Relaxed structures from a DFT study of a Ga dangling bond (backed by three As) near the interface of HfO2 on GaAs(110)

They can include metastable forms and reference structures, such as a clean host or a free molecule. Learned potentials proposed many of the starting structures, and made any amorphous part.

A reaction's end (As48Ga48H5Hf39O78, net moment 1 μB), relaxed in HSE06:
218
Lattice="11.3358 0 0 0 12.0234 0 -0.0142 0.5917 27.5038" pbc="T T T"
As 7.123 0.131 0.014
Ga 8.245 2.301 0.125
As 1.184 0.128 0.289
As 6.9 4.382 0.283
Ga 2.686 2.184 0.371
As 1.133 4.153 0.417
Ga 8.727 10.369 0.483
Ga 8.488 6.186 0.614
As 7.32 8.342 0.646
Ga 2.63 10.186 0.557
As 1.265 8.117 0.713
Ga 2.569 6.054 0.791
Ga 5.838 0.214 2.178
As 9.8 2.208 2.218
As 4.269 2.154 2.33
Ga 11.326 0.254 2.408
Ga 5.642 4.198 2.397
As 4.287 10.276 2.356
Ga 11.244 4.145 2.515
As 4.284 6.221 2.483
Ga 5.663 8.263 2.485
As 9.898 6.19 2.58
As 9.951 10.263 2.574
Ga 11.244 8.217 2.711
As 7.048 0.2 4.344
Ga 8.487 2.184 4.312
As 1.422 0.24 4.416
Ga 2.918 2.183 4.403
As 1.457 4.178 4.409
As 7.05 4.175 4.416
Ga 2.857 10.268 4.395
Ga 2.847 6.21 4.488
Ga 8.427 6.195 4.517
As 7.057 8.229 4.494
Ga 8.463 10.244 4.503
As 1.464 8.232 4.557
As 9.912 2.207 6.336
Ga 0.008 0.215 6.444
Ga 5.67 0.2 6.373
Ga 0.015 4.199 6.397
Ga 5.666 4.191 6.447
As 4.233 10.238 6.431
As 4.254 2.193 6.459
As 4.266 6.206 6.487
As 9.919 6.205 6.46
Ga 0 8.219 6.526
Ga 5.647 8.235 6.485
As 9.927 10.226 6.48
As 7.105 0.185 8.363
Ga 8.505 2.206 8.355
As 1.445 4.211 8.383
As 7.081 4.202 8.449
Ga 2.819 10.238 8.448
As 1.392 0.205 8.486
Ga 2.833 2.187 8.465
Ga 2.853 6.214 8.497
Ga 8.5 6.21 8.461
As 1.433 8.207 8.509
As 7.086 8.228 8.47
Ga 8.535 10.213 8.501
As 9.967 2.226 10.333
Ga 5.668 12.212 10.341
Ga 0.055 4.221 10.371
Ga 5.622 4.199 10.441
As 4.232 2.176 10.48
As 4.256 6.231 10.519
As 9.924 6.195 10.453
Ga 0.047 8.165 10.532
Ga 5.642 8.259 10.455
As 4.191 10.241 10.468
As 9.99 10.182 10.509
Ga 0.013 12.231 10.545
As 7.28 12.202 12.202
Ga 8.489 2.3 12.251
As 1.522 4.19 12.331
As 7.022 4.215 12.441
Ga 8.38 6.235 12.36
As 7.019 8.251 12.458
Ga 8.57 10.139 12.501
Ga 2.734 10.233 12.496
Ga 2.909 2.15 12.585
Ga 2.97 6.163 12.647
As 1.455 8.135 12.567
As 1.36 12.254 12.641
Ga 5.682 12.118 13.932
As 10.013 2.357 14.197
Ga 11.327 4.512 14.152
As 9.676 6.262 14.403
Ga 11.187 8.214 14.42
As 4.158 10.253 14.409
Ga 5.695 4.179 14.534
Ga 5.643 8.266 14.512
As 4.349 2.078 14.565
Ga 11.127 12.252 14.631
As 9.8 10.212 14.68
As 4.291 6.202 14.751
H 8.968 2.423 15.29
O 1.146 5.057 15.446
O 6.479 11.698 15.603
H 6.6 8.484 15.732
O 7.028 4.148 15.962
O 0.415 8.036 16.312
O 0.097 0.755 16.512
Hf 4.385 11.955 16.619
Hf 8.34 5.634 16.734
Hf 1.587 6.273 16.82
O 8.675 7.908 17.214
O 9.076 3.837 17.304
Hf 10.251 9.082 17.331
O 6.548 6.321 17.437
Hf 7.248 11.632 17.384
O 3.096 1.219 17.468
O 5.878 1.216 17.468
O 2.751 10.783 17.485
Hf 10.407 2.353 17.648
Hf 6.944 2.886 17.62
O 3.256 7.511 17.638
O 8.549 1.331 17.69
O 2.917 4.938 17.697
O 5.386 10.539 17.781
O 8.993 10.676 17.811
O 5.115 3.802 17.871
Hf 4.656 5.965 18.013
O 0.274 5.575 18.069
Hf 1.314 12.225 18.059
O 1.099 2.486 18.209
Hf 3.223 3.047 18.383
Hf 3.717 9.321 18.478
O 8.739 5.969 18.738
O 0.075 10.446 18.675
Hf 7.442 7.584 18.93
O 10.834 0.961 19.13
O 10.645 7.966 19.058
O 5.298 7.779 19.234
O 7.277 11.806 19.486
Hf 10.565 5.96 19.647
Hf 9.348 11.72 19.596
O 7.186 3.238 19.658
O 10.44 3.484 19.679
O 2.168 9.097 19.866
O 7.7 9.292 19.874
O 1.954 0.699 19.985
O 4.355 2.164 20.042
O 2.269 3.778 20.048
O 4.941 5.258 19.98
O 4.22 10.376 20.22
Hf 0.744 2.433 20.439
Hf 0.179 9.18 20.374
Hf 6.294 10.492 20.638
O 7.27 6.838 20.831
Hf 8.8 3.412 20.935
Hf 5.554 3.473 20.948
O 8.962 1.269 20.977
O 0.686 6.39 21.055
O 10.141 10.617 21.082
Hf 3.513 0.604 21.241
O 9.425 5.303 21.232
Hf 5.281 6.821 21.259
O 3.31 7.082 21.452
Hf 2.283 5.179 21.567
O 5.445 12.122 21.597
O 10.07 8.056 21.681
Hf 3.137 9.177 21.744
O 5.302 8.842 21.885
O 0.188 1.303 22.088
O 0.932 3.702 22.124
O 7.241 4.35 22.118
O 4.133 4.294 22.228
O 1.157 8.928 22.23
O 7.537 10.851 22.332
O 2.907 1.886 22.579
Hf 8.194 6.269 22.589
O 3.077 11.076 22.566
O 5.96 2.334 22.69
Hf 9.209 9.588 22.735
Hf 9.695 0.917 22.87
O 9.334 3.004 22.858
Hf 0.212 7.255 23.063
O 5.899 6.52 23.179
O 7.76 8.278 23.341
O 1.806 5.905 23.393
Hf 6.282 12.282 23.389
O 10.01 6.056 23.63
Hf 0.995 2.408 23.753
O 10.033 11.156 23.794
Hf 4.254 3.054 23.925
Hf 5.823 8.66 23.916
O 7.929 1.152 24.039
Hf 7.62 3.197 24.014
O 3.545 8.856 23.951
O 10.268 8.609 24.168
O 5.564 10.617 24.311
O 4.61 0.962 24.431
O 7.832 5.326 24.489
O 10.749 1.451 24.606
Hf 3.446 11.376 24.559
O 1.744 12.428 24.676
O 4.028 5.05 24.77
O 2.484 3.187 24.875
O 0.229 4.211 24.879
O 5.931 3.531 25.013
Hf 5.837 5.688 25.193
O 0.878 7.276 25.169
Hf 2.058 5.24 25.291
O 0.957 9.869 25.329
Hf 9.866 5.09 25.392
Hf 11.316 11.668 25.395
O 5.697 7.624 25.557
Hf 2.544 8.535 25.665
O 8.848 3.393 25.797
Hf 10.727 8.575 26.076
O 3.401 10.298 26.313
O 3.101 6.763 26.427
O 9.715 6.807 26.558
O 10.005 10.428 26.587
H 6.416 8.914 26.947
H 3.949 0.87 27.008
H 4.644 12.598 26.96

A reaction's end (As48Ga48H5Hf39O78, net moment 1 μB), relaxed in HSE06:
218
Lattice="11.3358 0 0 0 12.0234 0 -0.0142 0.5917 27.5038" pbc="T T T"
Ga 8.611 2.596 0.108
As 1.241 0.118 0.317
As 6.887 4.408 0.258
As 7.417 0.332 0.393
Ga 2.829 2.056 0.434
As 1.334 4.049 0.442
Ga 8.788 10.286 0.518
Ga 8.517 6.174 0.597
As 7.333 8.335 0.648
Ga 2.656 10.17 0.564
As 1.305 8.086 0.719
Ga 2.652 6.03 0.796
Ga 5.797 0.228 2.364
As 4.289 2.164 2.431
As 9.877 2.154 2.369
Ga 5.699 4.191 2.409
As 4.316 10.253 2.374
Ga 0.072 0.227 2.459
Ga 0.007 4.083 2.489
As 9.961 6.13 2.549
As 4.345 6.223 2.511
Ga 5.716 8.258 2.519
As 10.01 10.242 2.602
Ga 11.283 8.175 2.715
As 7.118 0.187 4.428
Ga 8.564 2.174 4.424
As 1.492 4.18 4.437
As 7.102 4.152 4.435
Ga 2.898 10.244 4.432
As 1.476 0.215 4.472
Ga 2.933 2.185 4.477
Ga 2.895 6.2 4.507
Ga 8.497 6.158 4.504
As 7.125 8.202 4.508
Ga 8.519 10.219 4.535
As 1.497 8.213 4.571
Ga 5.702 0.18 6.425
As 9.963 2.199 6.434
Ga 0.054 4.196 6.424
Ga 0.045 0.2 6.486
As 4.297 2.181 6.498
Ga 5.708 4.182 6.461
As 4.307 6.194 6.509
As 9.954 6.193 6.471
Ga 0.038 8.202 6.543
Ga 5.702 8.21 6.498
As 4.281 10.209 6.456
As 9.969 10.212 6.51
Ga 8.535 2.196 8.422
As 1.483 4.204 8.405
As 7.138 12.197 8.403
As 1.433 0.19 8.516
Ga 2.863 2.178 8.492
As 7.11 4.192 8.469
Ga 2.89 6.205 8.518
Ga 8.53 6.197 8.471
As 1.465 8.193 8.526
As 7.121 8.214 8.49
Ga 2.854 10.22 8.467
Ga 8.565 10.2 8.523
As 9.998 2.217 10.384
Ga 0.081 4.215 10.384
Ga 5.69 12.202 10.367
As 4.257 2.168 10.5
Ga 5.643 4.193 10.452
As 4.279 6.224 10.542
As 9.948 6.185 10.462
Ga 0.069 8.153 10.542
Ga 5.666 8.248 10.468
As 4.218 10.229 10.486
As 10.016 10.172 10.524
Ga 0.04 12.218 10.565
As 7.298 12.199 12.223
Ga 8.504 2.297 12.286
As 1.543 4.185 12.34
As 7.039 4.211 12.446
Ga 8.398 6.229 12.364
As 7.04 8.245 12.466
Ga 8.584 10.134 12.506
Ga 2.748 10.216 12.504
Ga 2.92 2.144 12.592
As 1.467 8.124 12.578
Ga 2.985 6.159 12.668
As 1.382 12.242 12.653
Ga 5.678 12.113 13.932
As 10.037 2.359 14.219
Ga 0.007 4.519 14.153
As 9.684 6.257 14.408
Ga 11.187 8.215 14.419
As 4.166 10.242 14.415
Ga 5.698 4.178 14.525
Ga 5.663 8.266 14.518
As 4.355 2.076 14.565
Ga 11.136 12.242 14.626
As 9.803 10.21 14.675
As 4.315 6.202 14.761
H 9.007 2.412 15.328
O 1.176 5.088 15.421
O 6.466 11.696 15.601
H 6.616 8.495 15.738
O 7.02 4.147 15.949
O 0.402 8.051 16.313
O 0.08 0.741 16.503
Hf 4.364 11.958 16.618
Hf 8.326 5.636 16.73
Hf 1.558 6.288 16.825
O 8.659 7.901 17.2
O 9.051 3.839 17.305
Hf 10.227 9.084 17.327
O 6.528 6.318 17.423
Hf 7.229 11.637 17.379
O 3.068 1.222 17.457
O 5.846 1.215 17.464
O 2.724 10.786 17.473
Hf 10.378 2.351 17.624
Hf 6.91 2.887 17.604
O 3.226 7.516 17.618
O 8.518 1.336 17.662
O 2.879 4.952 17.702
O 5.077 3.808 17.84
O 5.361 10.543 17.782
O 8.974 10.681 17.791
O 0.22 5.573 18.035
Hf 4.628 5.969 17.988
Hf 1.29 12.225 18.051
O 1.069 2.491 18.19
Hf 3.188 3.054 18.368
Hf 3.687 9.322 18.465
O 8.707 5.969 18.736
O 0.041 10.45 18.679
Hf 7.412 7.585 18.914
O 10.804 0.966 19.11
O 10.615 7.964 19.052
O 5.27 7.785 19.212
O 7.261 11.811 19.473
O 7.137 3.234 19.634
Hf 10.537 5.956 19.634
Hf 9.331 11.713 19.587
O 10.412 3.494 19.657
O 7.678 9.3 19.84
O 2.135 9.095 19.851
O 1.919 0.707 19.977
O 4.311 2.176 20.02
O 2.229 3.784 20.036
O 4.902 5.266 19.961
O 4.184 10.372 20.203
Hf 0.705 2.441 20.424
Hf 0.151 9.175 20.37
Hf 6.262 10.49 20.606
O 7.238 6.856 20.818
O 8.936 1.268 20.945
Hf 8.763 3.42 20.891
Hf 5.506 3.487 20.934
O 0.656 6.41 21.035
O 10.117 10.621 21.083
Hf 3.476 0.623 21.227
O 9.396 5.308 21.22
Hf 5.249 6.829 21.243
O 3.278 7.094 21.441
Hf 2.252 5.189 21.552
O 5.411 12.124 21.552
O 10.034 8.064 21.682
Hf 3.108 9.186 21.729
O 5.275 8.854 21.864
O 0.156 1.309 22.073
O 0.888 3.714 22.105
O 7.194 4.363 22.071
O 4.09 4.306 22.22
O 1.129 8.938 22.222
O 7.503 10.852 22.305
O 3.054 11.09 22.549
O 2.876 1.89 22.579
Hf 8.173 6.289 22.573
O 5.881 2.333 22.661
Hf 9.184 9.601 22.733
Hf 9.656 0.928 22.847
O 9.294 3 22.797
Hf 0.18 7.261 23.057
O 5.846 6.547 23.164
O 7.739 8.29 23.332
Hf 6.237 12.287 23.343
O 1.759 5.911 23.372
O 9.976 6.081 23.63
Hf 0.945 2.433 23.734
O 10.005 11.17 23.796
Hf 4.207 3.065 23.936
Hf 7.559 3.216 23.936
Hf 5.8 8.673 23.895
O 3.526 8.882 23.942
O 7.874 1.153 23.991
O 10.261 8.634 24.169
O 5.546 10.633 24.296
O 7.768 5.361 24.448
O 4.592 0.965 24.471
Hf 3.412 11.39 24.542
O 10.715 1.46 24.592
O 1.718 12.453 24.666
O 2.419 3.231 24.836
O 3.987 5.064 24.761
O 0.178 4.241 24.892
O 5.896 3.557 24.98
Hf 5.8 5.707 25.179
O 0.889 7.305 25.162
Hf 2.021 5.266 25.279
O 0.971 9.897 25.331
Hf 9.79 5.057 25.384
Hf 11.303 11.683 25.377
O 5.681 7.653 25.546
O 8.785 3.344 25.575
Hf 2.557 8.559 25.67
Hf 10.74 8.568 26.065
O 3.425 10.339 26.313
O 3.107 6.782 26.415
O 9.705 6.834 26.537
O 10.018 10.437 26.599
H 6.477 0.651 26.731
H 3.897 2.597 26.804
H 6.44 8.919 26.939
